Relaxed structures from a DFT study of an O vacancy near the interface of amorphous ZrO2 on amorphous SiO2

They can include metastable forms and reference structures, such as a clean host or a free molecule. Learned potentials proposed many of the starting structures, and made any amorphous part.

A periodic cell (O149Si35Zr40, charge +2), relaxed in r2SCAN:
224
Lattice="11 0 0 0 11 0 0 0 24.5741" pbc="T T T"
Zr 8.061 7.379 0.037
O 7.057 3.697 0.127
Si 8.009 2.362 0.192
Zr 3.265 10.773 0.222
O 0.741 8.676 0.434
O 1.23 3.278 0.554
O 7.046 1.244 0.943
Zr 4.348 7.603 0.893
O 9.339 2.799 1.056
Zr 10.655 4.678 1.124
O 6.272 8.001 1.244
Zr 10.781 10.309 1.23
O 1.575 0.288 1.287
O 8.764 5.807 1.328
O 9.037 8.713 1.391
Zr 7.273 10.079 1.486
O 3.961 0.861 1.877
O 9.088 0.154 2.022
O 3.314 9.213 1.964
Zr 2.253 2.153 2.093
O 0.628 5.97 2.327
O 4.196 3.338 2.476
O 3.47 6.68 2.495
Zr 5.696 1.943 2.675
O 5.834 10.795 2.936
O 0.286 1.674 3.031
O 7.419 3.004 2.972
Zr 7.871 4.988 2.979
O 0.246 9.146 2.956
Zr 9.319 1.934 3.12
O 9.825 4.197 3.215
Zr 1.738 7.717 3.239
O 7.593 9.198 3.346
Zr 9.392 8.321 3.438
O 1.759 3.666 3.461
Zr 3.71 10.471 3.546
O 5.934 5.456 3.559
Zr 3.896 5.003 3.664
O 2.632 1.101 4.007
O 8.313 6.639 4.15
O 8.258 0.644 4.424
Zr 0.374 5.1 4.369
O 10.955 7.201 4.534
O 2.733 8.819 4.602
O 5.47 1.708 4.662
O 2.221 6.05 4.667
Zr 6.716 10.195 4.882
Zr 1.179 2.098 5.051
O 10.031 2.416 5.245
O 4.708 10.236 5.266
O 3.891 3.91 5.417
O 9.314 9.106 5.393
O 7.561 4.423 5.478
Zr 6.59 6.283 5.481
O 6.209 8.26 5.481
O 0.346 0.234 5.677
O 4.548 6.323 5.678
O 1.259 3.971 5.925
Zr 9.282 0.421 6.148
O 10.167 5.379 6.08
Zr 4.207 8.409 6.239
Zr 4.511 2.19 6.342
Zr 9.909 7.401 6.366
Zr 9.018 3.713 6.566
O 2.464 1.668 6.724
Zr 2.782 5.225 6.686
O 7.384 10.681 6.773
O 8.036 6.767 7.069
Zr 1.006 10.143 7.186
O 8.463 1.885 7.281
O 0.504 8.123 7.395
O 2.936 9.784 7.364
O 4.96 0.583 7.597
O 3.15 7.078 7.581
O 5.97 2.885 7.668
O 9.984 10.405 7.863
O 5.161 8.728 8.032
O 3.429 3.764 8.069
O 1.23 5.563 8.247
Zr 6.857 0.98 8.296
O 0.072 2.982 8.266
O 5.682 5.765 8.416
O 8.881 4.335 8.519
Zr 1.906 2.278 8.644
O 1.18 0.323 8.831
Zr 7.696 6.01 8.96
Zr 4.027 10.464 9.039
Zr 1.792 7.385 9.103
Zr 5.164 3.904 9.319
Zr 10.826 4.621 9.395
Zr 4.912 7.435 9.513
O 9.653 6.544 9.582
O 3.496 1.444 9.661
O 6.122 10.468 9.668
O 8.491 1.045 9.786
O 3.23 8.687 9.79
Zr 10.246 10.804 9.84
O 7.008 7.579 10.012
O 0.476 8.878 10.009
O 3.428 6.127 10.139
O 6.048 2.178 10.202
O 6.963 4.562 10.291
O 1.403 3.62 10.508
Zr 8.02 2.843 10.745
O 0.935 6.334 10.884
O 9.101 9.315 10.858
Zr 10.335 7.664 11.026
O 4.086 3.794 11.131
O 9.813 3.817 11.094
Zr 7.071 9.454 11.069
O 10.946 1.046 11.163
O 3.992 10.694 11.441
O 5.199 8.395 11.478
Zr 4.236 1.781 11.609
Zr 2.596 5.117 11.684
Zr 0.24 2.715 12.114
Si 4.209 9.369 12.328
O 7.255 10.862 12.41
O 2.403 2.031 12.528
O 7.974 2.364 12.631
O 2.865 8.71 12.951
O 5.488 1.685 13.117
O 9.87 7.183 13.097
Si 7.024 1.206 13.277
O 1.037 4.405 13.282
O 3.513 5.942 13.256
O 7.368 8.204 13.307
O 5.122 9.721 13.657
O 0.333 1.878 13.947
Si 1.885 1.482 13.998
Si 8.445 7.245 14.035
O 2.093 10.905 14.046
Si 2.214 9.349 14.301
O 7.821 5.83 14.405
O 0.719 8.729 14.388
Si 6.132 8.7 14.376
O 9.699 4.106 14.509
Si 4.351 6.03 14.627
Si 10.756 7.503 14.594
Si 0.28 4.545 14.738
O 5.393 7.307 14.674
O 7.425 0.951 14.812
O 5.107 4.601 14.818
O 0.437 6.158 15.04
O 2.788 2.214 15.089
O 9.322 7.859 15.279
Si 8.439 4.658 15.394
O 7.014 9.438 15.509
O 3.05 9.102 15.644
O 7.225 3.735 15.94
O 3.48 6.23 15.992
Si 7.686 10.882 15.975
O 0.75 3.864 16.11
Si 5.603 3.842 16.174
O 4.954 2.374 16.444
O 9.258 10.928 16.383
Si 3.397 1.935 16.561
O 9.172 5.319 16.659
O 3.048 0.41 16.935
O 0.331 1.405 17.083
Si 3.339 9.84 17.071
O 6.956 0.285 17.346
Si 0.934 2.897 17.399
O 5.064 4.731 17.438
Si 4.171 6.101 17.463
O 4.873 9.808 17.477
Si 9.996 0.658 17.644
O 2.541 2.82 17.619
O 5.245 7.27 17.754
Si 8.954 5.698 18.21
O 2.488 9.023 18.159
O 7.611 6.521 18.344
Si 6.125 10.316 18.319
O 9.15 1.836 18.403
O 3.032 6.377 18.584
O 10.207 6.588 18.675
O 6.941 8.987 18.75
O 0.198 3.419 18.751
Si 6.436 7.456 18.831
O 10.289 10.545 18.781
O 8.762 4.356 19.069
Si 9.699 3.076 19.306
Si 2.631 7.826 19.251
O 5.814 0.154 19.656
O 1.21 7.681 19.933
Si 10.68 7.252 20.065
O 5.984 7.049 20.336
Si 9.798 10.188 20.29
O 3.715 8.303 20.373
O 9.827 8.581 20.44
O 8.299 10.711 20.593
Si 6.879 0.447 20.837
O 9.611 2.767 20.904
O 7.107 2.032 20.97
O 10.506 6.145 21.245
Si 4.763 7.489 21.311
O 10.819 10.921 21.322
Si 8.267 2.775 21.819
O 3.957 6.219 21.896
O 7.749 4.256 22.206
O 6.198 10.928 22.205
O 5.395 8.427 22.498
O 1.092 7.49 22.723
Si 0.384 0.344 22.764
O 0.966 1.873 22.776
Si 10.724 6.567 22.796
O 2.572 4.102 22.96
O 5.174 4.168 22.954
Si 3.86 5.112 23.087
O 1.677 10.285 23.087
O 8.457 1.991 23.244
Si 6.087 9.707 23.222
O 9.48 7.449 23.285
Si 6.671 4.591 23.376
Si 1.956 2.792 23.691
Si 1.59 8.679 23.66
O 6.761 6.139 23.751
O 10.859 5.348 23.859
O 10.387 0.049 23.975
O 3.166 8.651 24.05
O 7.499 9.367 23.954
O 3.091 1.78 24.272
O 3.889 5.926 24.483
O 5.241 10.196 24.546

A periodic cell (O149Si35Zr40, charge +2), relaxed in r2SCAN:
224
Lattice="11 0 0 0 11 0 0 0 24.5741" pbc="T T T"
O 7.045 3.721 0.148
Zr 8.084 7.396 0.07
Si 8.01 2.398 0.24
Zr 3.311 10.779 0.238
O 0.809 8.694 0.495
O 1.259 3.297 0.555
Zr 4.38 7.593 0.909
O 7.046 1.27 0.964
O 9.341 2.838 1.097
Zr 10.675 4.668 1.165
O 6.297 8.03 1.25
O 1.616 0.3 1.298
Zr 10.812 10.347 1.264
O 8.778 5.841 1.386
O 9.064 8.749 1.384
Zr 7.282 10.1 1.475
O 3.993 0.877 1.887
O 9.092 0.177 2.006
O 3.364 9.233 1.954
Zr 2.282 2.169 2.087
O 0.647 5.981 2.333
O 4.208 3.356 2.493
O 3.474 6.692 2.497
Zr 5.706 1.956 2.695
O 5.85 10.798 2.936
O 0.283 1.658 3.003
O 7.427 3.021 2.987
Zr 7.888 5.002 3.037
O 0.244 9.173 2.977
Zr 9.318 1.938 3.132
O 9.84 4.202 3.244
Zr 1.725 7.726 3.225
O 7.593 9.185 3.321
O 1.737 3.664 3.445
Zr 9.392 8.319 3.421
Zr 3.724 10.48 3.542
O 5.948 5.477 3.575
Zr 3.917 5.026 3.68
O 2.642 1.11 3.998
O 8.333 6.654 4.216
O 8.24 0.635 4.405
Zr 0.388 5.109 4.375
O 10.96 7.209 4.516
O 2.721 8.828 4.586
O 5.461 1.701 4.668
O 2.227 6.057 4.671
Zr 6.722 10.166 4.868
Zr 1.17 2.087 5.025
O 10.023 2.387 5.231
O 4.716 10.213 5.255
O 3.869 3.896 5.404
O 9.292 9.116 5.366
O 7.586 4.417 5.458
Zr 6.589 6.264 5.532
O 6.207 8.233 5.464
O 0.331 0.216 5.623
O 4.544 6.298 5.668
O 1.245 3.954 5.911
Zr 9.27 0.411 6.125
O 10.165 5.377 6.07
Zr 4.196 8.385 6.21
Zr 4.478 2.179 6.335
Zr 9.871 7.389 6.33
Zr 9.037 3.692 6.559
O 2.437 1.644 6.698
Zr 2.765 5.201 6.685
O 7.37 10.662 6.761
O 8.034 6.758 7.096
Zr 0.992 10.111 7.116
O 8.436 1.873 7.252
O 2.916 9.74 7.332
O 0.477 8.094 7.358
O 4.919 0.566 7.572
O 3.15 7.052 7.568
O 5.944 2.865 7.656
O 9.987 10.383 7.808
O 5.14 8.704 7.993
O 3.404 3.728 8.05
O 0.048 2.966 8.235
O 1.199 5.54 8.199
Zr 6.824 0.966 8.263
O 5.673 5.727 8.382
O 8.87 4.308 8.493
Zr 1.867 2.249 8.617
O 1.194 0.278 8.771
Zr 7.696 5.965 8.983
Zr 3.967 10.452 9.006
Zr 1.759 7.369 9.053
Zr 5.14 3.886 9.306
Zr 10.796 4.618 9.396
Zr 4.881 7.405 9.466
O 6.058 10.453 9.614
O 8.458 0.999 9.749
O 3.463 1.429 9.655
O 9.577 6.442 9.72
O 3.22 8.655 9.781
Zr 10.251 10.757 9.784
O 6.94 7.548 9.972
O 0.487 8.869 9.969
O 3.432 6.071 10.096
O 6.013 2.144 10.194
O 6.946 4.512 10.282
O 1.376 3.572 10.482
Zr 7.998 2.78 10.734
O 9.084 9.281 10.738
O 0.931 6.278 10.754
Zr 7.071 9.42 10.935
O 10.961 0.986 11.103
O 9.793 3.716 11.054
O 4.059 3.765 11.114
Zr 10.368 7.688 11.078
O 3.918 10.686 11.422
O 5.198 8.4 11.496
Zr 4.216 1.77 11.592
Zr 2.514 5.075 11.589
Zr 0.224 2.641 12.095
Si 4.196 9.389 12.31
O 7.228 10.802 12.288
O 2.387 2.03 12.549
O 7.987 2.268 12.624
O 10.533 7.583 13.035
O 5.489 1.626 13.102
O 2.952 8.71 13.095
Si 7.011 1.105 13.202
O 0.82 4.393 13.241
O 3.302 5.868 13.227
O 7.454 8.137 13.362
O 5.178 9.794 13.621
O 0.294 1.766 13.909
Si 1.865 1.456 14.012
Si 6.038 8.578 14.148
O 2.174 10.897 14.124
O 5.237 7.248 14.412
O 9.452 4.351 14.488
Si 4.185 5.99 14.548
Si 2.446 9.379 14.504
Si 10.969 7.624 14.581
O 7.446 0.66 14.699
Si 0.085 4.617 14.688
O 4.973 4.594 14.79
Si 8.191 7.797 14.816
O 1.102 8.662 14.96
O 2.723 2.23 15.112
O 0.311 6.167 15.117
O 7.78 6.301 15.156
O 9.621 8.23 15.305
O 7.129 9.05 15.487
Si 8.363 4.825 15.599
O 3.469 9.295 15.76
O 3.401 6.323 15.934
O 0.543 3.778 15.986
O 7.118 3.849 15.953
Si 7.617 10.742 15.966
Si 5.501 3.916 16.176
O 4.866 2.459 16.501
Si 3.31 2.01 16.599
O 9.085 10.852 16.585
O 9.233 5.07 16.916
O 6.535 0.088 17.064
O 3.05 0.495 17.063
O 0.195 1.397 17.102
Si 0.774 2.923 17.333
Si 3.309 9.927 17.257
O 4.972 4.836 17.413
Si 4.137 6.233 17.386
O 2.381 2.905 17.582
O 5.282 7.369 17.569
Si 9.92 0.64 17.758
O 2.257 9.055 18.115
O 4.607 9.818 18.165
O 7.551 6.484 18.316
Si 8.888 5.629 18.382
Si 6.079 10.329 18.413
O 9.056 1.798 18.532
O 3.058 6.515 18.548
O 0.059 3.462 18.694
Si 6.403 7.495 18.738
O 6.989 9.015 18.687
O 10.099 6.581 18.805
O 10.294 10.532 18.864
Si 2.545 7.906 19.244
O 8.649 4.338 19.31
Si 9.641 3.068 19.392
O 6.093 0.347 19.627
O 1.166 7.636 19.961
O 5.859 7.125 20.213
Si 10.644 7.239 20.16
O 3.595 8.383 20.401
Si 9.868 10.185 20.393
O 9.83 8.583 20.555
O 8.409 10.756 20.769
Si 7.013 0.539 20.924
O 9.714 2.758 20.991
O 7.204 2.122 21.074
O 10.51 6.127 21.332
Si 4.697 7.56 21.268
O 10.96 10.901 21.347
Si 8.378 2.835 21.918
O 3.954 6.268 21.888
O 6.214 10.978 22.204
O 7.876 4.321 22.3
O 5.407 8.485 22.42
Si 0.468 0.35 22.801
O 1.034 1.881 22.793
O 1.12 7.5 22.771
O 5.237 4.221 22.887
Si 10.754 6.577 22.867
O 2.627 4.115 22.958
Si 3.906 5.141 23.064
O 1.753 10.291 23.141
Si 6.11 9.73 23.197
O 8.524 2.017 23.32
O 9.523 7.476 23.344
Si 6.711 4.634 23.395
Si 2.01 2.816 23.706
Si 1.641 8.679 23.709
O 6.771 6.18 23.774
O 10.884 5.353 23.914
O 7.513 9.37 23.932
O 10.445 0.049 23.985
O 3.222 8.632 24.062
O 3.137 1.809 24.308
O 3.944 5.921 24.478
O 5.278 10.221 24.528

A periodic cell (O149Si35Zr40, charge +1, net moment 1 μB), relaxed in r2SCAN:
224
Lattice="11 0 0 0 11 0 0 0 24.5741" pbc="T T T"
O 7.06 3.659 0.131
Zr 8.069 7.357 0.098
Si 8.031 2.336 0.197
Zr 3.263 10.739 0.241
O 0.751 8.633 0.463
O 1.223 3.271 0.566
O 7.067 1.206 0.927
Zr 4.351 7.587 0.911
O 9.355 2.777 1.064
Zr 10.643 4.67 1.155
O 1.564 0.253 1.316
O 8.758 5.751 1.324
O 6.275 8.002 1.278
Zr 10.78 10.255 1.27
O 9.044 8.674 1.462
Zr 7.306 10.061 1.529
O 3.963 0.839 1.877
O 3.354 9.215 1.944
O 9.108 0.147 2.046
Zr 2.252 2.135 2.099
O 4.192 3.307 2.445
O 0.604 5.965 2.369
O 3.447 6.676 2.495
Zr 5.7 1.919 2.659
O 7.428 2.957 2.949
O 5.852 10.787 2.933
Zr 7.838 4.95 2.993
O 0.25 9.113 3.013
O 0.301 1.683 3.056
Zr 9.338 1.932 3.15
O 9.825 4.181 3.229
Zr 1.721 7.671 3.29
O 7.636 9.231 3.416
O 1.784 3.675 3.454
O 5.901 5.436 3.505
Zr 3.711 10.46 3.549
Zr 3.873 4.966 3.633
Zr 9.412 8.306 3.579
O 2.643 1.098 4.007
O 8.28 6.628 4.103
Zr 0.355 5.081 4.422
O 8.297 0.638 4.46
O 10.95 7.151 4.635
O 2.757 8.811 4.591
O 5.505 1.702 4.653
O 2.228 6.038 4.677
Zr 6.717 10.231 4.914
Zr 1.196 2.106 5.068
O 10.034 2.455 5.274
O 4.714 10.254 5.258
O 3.929 3.92 5.391
O 7.55 4.408 5.356
Zr 6.603 6.305 5.465
O 6.214 8.281 5.468
O 9.345 9.024 5.539
O 0.354 0.247 5.665
O 4.57 6.333 5.697
O 1.302 3.975 5.923
Zr 9.31 0.421 6.192
O 10.154 5.322 6.166
Zr 4.224 8.422 6.241
Zr 4.551 2.216 6.34
Zr 8.919 3.712 6.57
Zr 9.93 7.324 6.594
O 2.502 1.681 6.71
Zr 2.843 5.248 6.691
O 7.411 10.673 6.804
O 7.954 6.679 7.052
Zr 1.063 10.153 7.163
O 8.485 1.872 7.306
O 0.657 8.152 7.342
O 2.992 9.833 7.272
O 4.976 0.621 7.583
O 6.043 2.909 7.645
O 3.236 7.086 7.647
O 10.065 10.442 7.89
O 3.496 3.759 8.039
O 5.166 8.806 8.017
O 0.117 2.938 8.23
O 1.324 5.538 8.186
Zr 6.863 0.981 8.323
O 5.686 5.769 8.512
Zr 1.96 2.28 8.644
O 8.864 4.277 8.564
O 1.351 0.28 8.846
O 9.868 6.712 8.917
Zr 3.971 10.507 9.008
Zr 7.775 6.057 9.067
Zr 1.746 7.39 9.115
Zr 5.222 3.905 9.32
Zr 10.854 4.615 9.27
Zr 4.877 7.468 9.447
O 3.58 1.516 9.662
O 3.168 8.75 9.736
O 6.065 10.53 9.69
O 8.509 1.009 9.793
O 6.955 7.699 9.908
Zr 10.293 10.735 9.871
O 0.394 8.838 9.965
O 6.107 2.2 10.196
O 3.342 6.232 10.209
O 6.999 4.575 10.333
O 1.449 3.613 10.454
Zr 8.092 2.863 10.691
O 0.781 6.244 10.779
Zr 10.136 7.525 10.844
O 9.065 9.304 10.836
O 9.878 3.845 11.031
Zr 7.038 9.484 11.046
O 0.004 1.041 11.125
O 4.109 3.838 11.122
O 5.152 8.426 11.437
O 3.951 10.74 11.461
Zr 4.281 1.813 11.611
Zr 2.579 5.123 11.659
Zr 0.272 2.724 12.051
Si 4.179 9.392 12.308
O 7.277 10.86 12.424
O 2.438 2.065 12.523
O 8.072 2.354 12.584
O 2.846 8.72 12.944
O 9.842 7.167 13.004
O 5.565 1.74 13.098
Si 7.095 1.231 13.25
O 1.016 4.414 13.248
O 3.475 5.946 13.261
O 7.322 8.194 13.253
O 5.103 9.73 13.637
O 0.337 1.903 13.904
Si 8.42 7.228 13.937
Si 1.884 1.5 13.972
O 2.077 10.922 14.032
Si 6.118 8.707 14.341
Si 2.183 9.363 14.283
O 7.793 5.822 14.351
O 0.689 8.745 14.361
O 9.678 4.11 14.504
Si 10.724 7.51 14.492
Si 4.326 6.045 14.618
Si 0.257 4.557 14.699
O 5.372 7.321 14.668
O 7.483 0.981 14.797
O 5.083 4.614 14.815
O 0.404 6.175 14.979
O 2.776 2.216 15.086
O 9.289 7.861 15.179
Si 8.416 4.68 15.367
O 7.007 9.456 15.466
O 3.006 9.123 15.642
O 7.208 3.752 15.927
Si 7.689 10.886 15.947
O 3.469 6.247 15.995
O 0.737 3.89 16.081
Si 5.587 3.854 16.163
O 4.937 2.386 16.443
O 9.253 10.898 16.4
Si 3.38 1.944 16.558
O 9.133 5.364 16.632
O 3.034 0.423 16.953
O 0.31 1.423 17.052
Si 3.32 9.848 17.067
O 6.938 0.291 17.309
Si 0.912 2.917 17.366
O 5.057 4.74 17.435
Si 4.169 6.112 17.459
O 4.859 9.815 17.464
Si 9.999 0.653 17.638
O 2.517 2.837 17.604
O 5.249 7.277 17.749
Si 8.941 5.703 18.194
O 2.489 9.028 18.173
Si 6.115 10.331 18.297
O 9.139 1.82 18.399
O 7.619 6.546 18.375
O 3.039 6.384 18.59
O 0.172 3.431 18.72
O 10.211 6.558 18.682
O 6.926 9.003 18.743
Si 6.428 7.471 18.835
O 10.335 10.562 18.788
O 8.73 4.343 19.025
Si 9.678 3.076 19.285
Si 2.628 7.828 19.261
O 5.824 0.174 19.637
O 1.204 7.665 19.936
Si 10.673 7.237 20.069
O 5.968 7.056 20.334
Si 9.816 10.187 20.284
O 3.7 8.299 20.397
O 9.825 8.577 20.418
O 8.315 10.72 20.554
Si 6.893 0.439 20.825
O 9.602 2.784 20.886
O 7.11 2.024 20.985
O 10.485 6.144 21.259
Si 4.756 7.481 21.328
O 10.815 10.899 21.349
Si 8.272 2.776 21.825
O 3.956 6.203 21.908
O 7.747 4.252 22.218
O 6.235 10.884 22.186
O 5.405 8.405 22.513
O 1.071 7.484 22.729
Si 0.374 0.315 22.799
O 0.95 1.849 22.802
Si 10.704 6.557 22.816
O 2.575 4.075 22.968
O 5.178 4.158 22.965
Si 3.857 5.094 23.102
O 1.671 10.259 23.112
O 8.489 1.988 23.242
Si 6.105 9.688 23.234
O 9.461 7.438 23.309
Si 6.673 4.579 23.399
Si 1.945 2.775 23.712
Si 1.588 8.65 23.681
O 6.76 6.121 23.795
O 10.856 5.339 23.876
O 10.382 0.003 24.008
O 7.505 9.348 23.987
O 3.166 8.615 24.052
O 3.073 1.76 24.296
O 3.882 5.904 24.497
O 5.231 10.196 24.521

A periodic cell (O149Si35Zr40, charge +2), relaxed in HSE06:
224
Lattice="11 0 0 0 11 0 0 0 24.5741" pbc="T T T"
O 7.038 3.691 0.133
Zr 8.043 7.383 0.081
Si 7.999 2.371 0.213
Zr 3.261 10.775 0.267
O 0.729 8.699 0.448
O 1.203 3.286 0.589
Zr 4.336 7.614 0.925
O 7.046 1.252 0.973
O 9.321 2.815 1.083
Zr 10.633 4.69 1.147
Zr 10.782 10.315 1.246
O 1.57 0.284 1.329
O 6.249 8.025 1.259
O 8.746 5.816 1.387
O 9.018 8.727 1.417
Zr 7.277 10.095 1.511
O 3.956 0.877 1.913
O 9.093 0.163 2.031
O 3.343 9.245 1.975
Zr 2.239 2.149 2.115
O 0.635 5.945 2.345
O 4.196 3.357 2.519
O 3.457 6.696 2.52
Zr 5.686 1.957 2.699
O 7.408 3.012 2.993
Zr 7.878 4.986 3.044
O 0.239 9.131 2.959
O 5.841 10.82 2.956
O 0.268 1.675 3.054
Zr 9.314 1.936 3.128
O 9.823 4.196 3.237
Zr 1.724 7.711 3.277
O 7.597 9.227 3.367
O 1.741 3.64 3.49
Zr 9.387 8.338 3.454
O 5.939 5.491 3.581
Zr 3.707 10.486 3.562
Zr 3.92 5.025 3.686
O 2.603 1.091 4.014
O 8.312 6.674 4.175
O 8.267 0.653 4.441
Zr 0.393 5.09 4.365
O 10.963 7.194 4.522
O 2.737 8.821 4.597
O 5.437 1.721 4.675
O 2.229 6.046 4.681
Zr 6.712 10.215 4.889
Zr 1.17 2.1 5.06
O 10.029 2.422 5.261
O 4.708 10.227 5.261
O 3.902 3.943 5.435
O 7.576 4.464 5.443
O 9.338 9.097 5.4
Zr 6.597 6.332 5.488
O 6.21 8.288 5.5
O 0.341 0.253 5.719
O 4.565 6.35 5.699
O 1.265 3.975 5.935
O 10.17 5.377 6.042
Zr 9.279 0.455 6.167
Zr 4.197 8.42 6.245
Zr 9.906 7.388 6.345
Zr 4.505 2.221 6.358
Zr 9.009 3.738 6.541
O 2.476 1.701 6.723
Zr 2.774 5.227 6.695
O 7.388 10.714 6.766
O 8.041 6.767 7.083
Zr 0.976 10.132 7.205
O 8.455 1.918 7.285
O 0.47 8.117 7.395
O 2.915 9.795 7.361
O 4.96 0.604 7.595
O 3.121 7.083 7.568
O 5.97 2.894 7.671
O 9.969 10.424 7.868
O 5.136 8.727 8.032
O 3.443 3.77 8.075
Zr 6.852 0.994 8.289
O 0.097 2.987 8.307
O 1.223 5.57 8.268
O 8.935 4.407 8.454
O 5.68 5.771 8.475
Zr 1.915 2.277 8.631
O 1.155 0.335 8.817
Zr 7.703 6.012 8.975
Zr 4.033 10.461 9.02
Zr 1.796 7.386 9.108
Zr 5.186 3.901 9.321
Zr 10.826 4.623 9.41
Zr 4.91 7.448 9.523
O 6.123 10.47 9.639
O 3.475 1.422 9.661
O 9.616 6.515 9.692
O 8.477 1.031 9.785
O 3.232 8.698 9.776
Zr 10.247 10.804 9.839
O 6.994 7.592 9.996
O 0.471 8.872 9.992
O 6.038 2.172 10.198
O 3.417 6.162 10.157
O 7.012 4.518 10.252
O 1.41 3.636 10.529
Zr 8.013 2.793 10.777
O 9.106 9.313 10.849
O 0.94 6.349 10.886
Zr 10.351 7.678 11.049
Zr 7.077 9.465 11.032
O 9.81 3.749 11.069
O 4.085 3.796 11.107
O 10.931 1.03 11.167
O 4.006 10.701 11.439
O 5.213 8.42 11.468
Zr 4.227 1.781 11.593
Zr 2.594 5.124 11.669
Zr 0.266 2.701 12.096
Si 4.228 9.386 12.331
O 7.236 10.851 12.384
O 2.409 2.023 12.53
O 7.939 2.345 12.651
O 2.89 8.724 12.962
O 5.466 1.66 13.101
O 9.882 7.197 13.108
Si 6.994 1.175 13.277
O 1.005 4.396 13.275
O 3.498 5.917 13.255
O 7.382 8.208 13.315
O 5.138 9.721 13.663
O 0.335 1.881 13.928
Si 1.88 1.477 13.998
Si 8.459 7.259 14.048
O 2.072 10.901 14.046
Si 2.228 9.352 14.311
O 7.832 5.848 14.42
O 0.749 8.703 14.393
Si 6.137 8.685 14.371
O 9.678 4.105 14.541
Si 4.345 6.023 14.619
O 5.389 7.295 14.639
Si 10.77 7.496 14.603
Si 0.261 4.53 14.737
O 7.401 0.902 14.805
O 5.098 4.598 14.821
O 0.426 6.141 15.043
O 2.777 2.197 15.097
O 9.343 7.869 15.285
Si 8.427 4.675 15.417
O 7.004 9.406 15.527
O 3.054 9.125 15.662
O 7.21 3.751 15.949
O 3.492 6.246 15.989
Si 7.664 10.856 15.985
O 0.736 3.851 16.108
Si 5.589 3.847 16.18
O 9.229 10.918 16.413
O 4.936 2.384 16.451
Si 3.384 1.936 16.571
O 9.143 5.345 16.684
O 3.046 0.416 16.96
O 0.307 1.403 17.083
Si 3.318 9.846 17.099
O 6.915 0.27 17.339
Si 0.915 2.89 17.4
O 5.049 4.733 17.44
Si 4.177 6.111 17.46
O 4.837 9.796 17.545
O 2.519 2.816 17.622
Si 9.983 0.654 17.66
O 5.267 7.26 17.759
Si 8.946 5.698 18.242
O 2.451 9.025 18.171
Si 6.11 10.314 18.343
O 9.139 1.826 18.424
O 7.616 6.524 18.418
O 3.038 6.395 18.575
O 10.202 6.575 18.715
O 0.186 3.407 18.754
O 6.929 8.99 18.773
O 10.304 10.556 18.801
Si 6.429 7.46 18.86
O 8.756 4.343 19.074
Si 9.692 3.067 19.32
Si 2.62 7.828 19.257
O 5.833 0.168 19.673
O 1.212 7.647 19.952
Si 10.679 7.249 20.096
Si 9.819 10.199 20.309
O 5.958 7.062 20.358
O 3.696 8.308 20.382
O 9.851 8.594 20.458
O 8.32 10.719 20.605
Si 6.899 0.446 20.852
O 9.607 2.773 20.919
O 7.116 2.028 20.999
O 10.488 6.165 21.291
Si 4.74 7.502 21.331
O 10.836 10.928 21.347
Si 8.27 2.779 21.842
O 3.935 6.235 21.922
O 7.745 4.257 22.222
O 6.223 10.913 22.211
O 5.372 8.438 22.517
Si 0.404 0.355 22.786
O 0.987 1.883 22.799
Si 10.703 6.594 22.837
O 1.069 7.518 22.751
O 2.577 4.112 23.015
O 5.172 4.194 22.96
Si 3.859 5.13 23.114
O 1.696 10.299 23.115
Si 6.076 9.712 23.24
O 8.463 2.005 23.27
O 9.456 7.463 23.334
Si 6.67 4.597 23.39
Si 1.95 2.806 23.738
Si 1.586 8.697 23.684
O 6.78 6.137 23.78
O 10.843 5.379 23.903
O 10.412 0.062 23.998
O 7.473 9.364 23.994
O 3.153 8.658 24.095
O 3.066 1.797 24.353
O 3.907 5.947 24.506
O 5.22 10.234 24.537
